Relaxed crystal structures

WFeP2 (P63/mmc), relaxed in r2SCAN:
{"group": "P6_3/mmc", "cell": {"a": 3.241, "c": 11.816}, "sites": [["Fe", "2a", 0, 0, 0], ["W", "2b", 0, 0, 0.25], ["P", "4f", "1/3", "2/3", 0.1163]]}

WFeP2 (P63/mmc), no spin, relaxed in r2SCAN:
{"group": "P6_3/mmc", "cell": {"a": 3.272, "c": 11.272}, "sites": [["Fe", "2a", 0, 0, 0], ["W", "2b", 0, 0, 0.25], ["P", "4f", "1/3", "2/3", 0.1088]]}

V2FeP3 (R-3c), relaxed in r2SCAN:
{"group": "R-3c", "cell": {"a": 5.638, "c": 17.899}, "sites": [["Fe", "6b", 0, 0, 0], ["V", "12c", 0, 0, 0.333], ["P", "18e", 0.3363, 0, 0.25]]}

Cr3FeP4 (P21), relaxed in r2SCAN:
{"group": "P2_1", "cell": {"a": 6.715, "b": 5.91, "c": 5.259, "beta": 90}, "sites": [["Fe", "2a", 0.8806, 0.197, 0.7569], ["Cr", "2a", 0.3718, 0.1928, 0.7599], ["Cr", "2a", 0.8755, 0.2924, 0.2589], ["Cr", "2a", 0.3752, 0.2822, 0.2612], ["P", "2a", 0.882, 0.5611, 0.9382], ["P", "2a", 0.3681, 0.5662, 0.9485], ["P", "2a", 0.8803, 0.9209, 0.4405], ["P", "2a", 0.3685, 0.909, 0.4333]]}

Mn3FeP4 (Cc), relaxed in r2SCAN:
{"group": "Cc", "cell": {"a": 6.392, "b": 10.284, "c": 6.586, "beta": 118.88}, "sites": [["Fe", "4a", 0.974, 0.8755, 0.198], ["Mn", "4a", 0.4656, 0.8767, 0.1904], ["Mn", "4a", 0.0271, 0.1301, 0.3025], ["Mn", "4a", 0.5222, 0.1232, 0.3007], ["P", "4a", 0.1532, 0.9682, 0.5663], ["P", "4a", 0.6655, 0.9711, 0.5745], ["P", "4a", 0.8368, 0.2168, 0.9223], ["P", "4a", 0.3336, 0.2197, 0.9286]]}

WMn2FeP4 (Cc), relaxed in r2SCAN:
{"group": "Cc", "cell": {"a": 6.5, "b": 10.926, "c": 6.853, "beta": 118.21}, "sites": [["Fe", "4a", 0.974, 0.8752, 0.198], ["W", "4a", 0.4601, 0.878, 0.1848], ["Mn", "4a", 0.0201, 0.1265, 0.2927], ["Mn", "4a", 0.5192, 0.1271, 0.292], ["P", "4a", 0.146, 0.9729, 0.5605], ["P", "4a", 0.6637, 0.975, 0.5678], ["P", "4a", 0.8328, 0.2215, 0.916], ["P", "4a", 0.3276, 0.2235, 0.926]]}

CrMn2FeP4 (Cc), relaxed in r2SCAN:
{"group": "Cc", "cell": {"a": 6.28, "b": 10.55, "c": 6.698, "beta": 117.89}, "sites": [["Fe", "4a", 0.974, 0.8751, 0.198], ["Cr", "4a", 0.4697, 0.8772, 0.1938], ["Mn", "4a", 0.0253, 0.1282, 0.2987], ["Mn", "4a", 0.5223, 0.123, 0.2944], ["P", "4a", 0.1527, 0.9697, 0.5624], ["P", "4a", 0.6626, 0.9718, 0.5667], ["P", "4a", 0.8392, 0.2217, 0.9267], ["P", "4a", 0.3353, 0.2222, 0.9301]]}

CrMn2FeP4 (Cc), relaxed in r2SCAN:
{"group": "Cc", "cell": {"a": 6.482, "b": 10.354, "c": 6.663, "beta": 118.99}, "sites": [["Fe", "4a", 0.974, 0.8749, 0.198], ["Mn", "4a", 0.4749, 0.8788, 0.191], ["Cr", "4a", 0.0276, 0.1287, 0.2999], ["Mn", "4a", 0.5252, 0.1258, 0.2974], ["P", "4a", 0.1595, 0.9705, 0.5694], ["P", "4a", 0.6661, 0.9714, 0.5713], ["P", "4a", 0.8398, 0.2176, 0.9235], ["P", "4a", 0.3373, 0.2182, 0.9237]]}

VMn2FeP4 (Cc), relaxed in r2SCAN:
{"group": "Cc", "cell": {"a": 6.277, "b": 10.641, "c": 6.72, "beta": 117.59}, "sites": [["Fe", "4a", 0.974, 0.8787, 0.198], ["Mn", "4a", 0.4749, 0.8777, 0.2022], ["V", "4a", 0.0211, 0.1275, 0.3044], ["Mn", "4a", 0.5198, 0.126, 0.2975], ["P", "4a", 0.1603, 0.9697, 0.5698], ["P", "4a", 0.6567, 0.9746, 0.5678], ["P", "4a", 0.8444, 0.2226, 0.9289], ["P", "4a", 0.3337, 0.2209, 0.9367]]}

Li3FeP2 (Pn-3m), relaxed in r2SCAN:
{"group": "Pn-3m", "origin": 1, "cell": {"a": 5.638}, "sites": [["Fe", "2a", 0, 0, 0], ["P", "4b", 0.25, 0.25, 0.25], ["Li", "6d", 0, 0.5, 0.5]]}

Cr2MnFeP4 (Cc), relaxed in r2SCAN:
{"group": "Cc", "cell": {"a": 6.468, "b": 10.485, "c": 6.725, "beta": 118.74}, "sites": [["Fe", "4a", 0.974, 0.8757, 0.198], ["Mn", "4a", 0.4743, 0.8758, 0.1968], ["Cr", "4a", 0.0248, 0.1269, 0.3005], ["Cr", "4a", 0.5272, 0.1272, 0.2984], ["P", "4a", 0.1607, 0.9717, 0.5725], ["P", "4a", 0.6644, 0.9736, 0.573], ["P", "4a", 0.8402, 0.2194, 0.9267], ["P", "4a", 0.3383, 0.2185, 0.9266]]}
